Relaxed surfaces of Ir2Ge3 (P63/mmc)

Miller indices refer to the conventional cell with roughly a = 3.9 Å, c = 13.0 Å. A slab's termination, or an adsorbate's site, needn't be the most stable one. Unless it was free, the lattice is the bulk crystal's, which may come from another functional.

A (0001) slab (6 Ge and 4 Ir atoms), relaxed in RPBE:
10
Lattice="3.9811 0 0 -1.9906 3.4477 0 0 0 25.469" pbc="T T F"
Ge 1.991 1.149 7.286
Ir 0 2.298 8.146
Ge 0 0 9.517
Ir 0 2.298 10.934
Ge 1.991 1.149 11.914
Ge 0 2.298 13.555
Ir 1.991 1.149 14.535
Ge 0 0 15.952
Ir 1.991 1.149 17.323
Ge 0 2.298 18.183

A (0001) slab with O added as an adsorbate (18 Ge, 12 Ir and 1 O atoms), relaxed in RPBE with the first 15 atoms held:
31
Lattice="0 6.8955 0 -5.9717 3.4477 0 0 0 25.469" pbc="T T F"
Ge -1.991 1.149 6.036
Ge -3.981 4.597 6.036
Ge 0 4.597 6.036
Ir -3.981 2.298 6.896
Ir 0 2.298 6.896
Ir -1.991 5.746 6.896
Ge 0 0 8.267
Ge -1.991 3.448 8.267
Ge -3.981 6.895 8.267
Ir -3.981 2.298 9.684
Ir 0 2.298 9.684
Ir -1.991 5.746 9.684
Ge -1.991 1.149 10.664
Ge -3.981 4.597 10.664
Ge 0 4.597 10.664
Ge -3.974 2.302 12.301
Ge -5.97 5.747 12.311
Ge -1.984 5.751 12.301
Ir -1.987 1.151 13.312
Ir -3.965 4.596 13.265
Ir -5.964 8.059 13.265
Ge -2.009 3.409 14.724
Ge -3.94 6.919 14.701
Ge -0.043 6.899 14.724
Ir -0.017 4.533 16.035
Ir -4.045 4.614 16.035
Ir -2.04 8.016 16.127
Ge -2.011 5.633 16.858
Ge -4.089 9.232 16.858
Ge -5.834 5.826 17.187
O -1.227 1.59 18.026

A (0001) slab with O added as an adsorbate (18 Ge, 12 Ir and 1 O atoms), relaxed in RPBE with the first 15 atoms held:
31
Lattice="0 6.8955 0 -5.9717 3.4477 0 0 0 25.469" pbc="T T F"
Ge -1.991 1.149 6.036
Ge -3.981 4.597 6.036
Ge 0 4.597 6.036
Ir -3.981 2.298 6.896
Ir 0 2.298 6.896
Ir -1.991 5.746 6.896
Ge 0 0 8.267
Ge -1.991 3.448 8.267
Ge -3.981 6.895 8.267
Ir -3.981 2.298 9.684
Ir 0 2.298 9.684
Ir -1.991 5.746 9.684
Ge -1.991 1.149 10.664
Ge -3.981 4.597 10.664
Ge 0 4.597 10.664
Ge -3.999 2.309 12.304
Ge -5.97 5.729 12.297
Ge -1.975 5.753 12.297
Ir -2.005 1.158 13.253
Ir -3.958 4.602 13.288
Ir -5.964 8.023 13.288
Ge -2.019 3.448 14.687
Ge -3.995 6.92 14.687
Ge 0 0 14.767
Ir -2.126 1.227 15.989
Ir -0.067 4.469 16.105
Ir -3.903 4.719 16.105
Ge -4.139 2.389 16.802
Ge -5.946 5.571 17.131
Ge -1.826 5.812 17.131
O -1.254 0.724 17.884
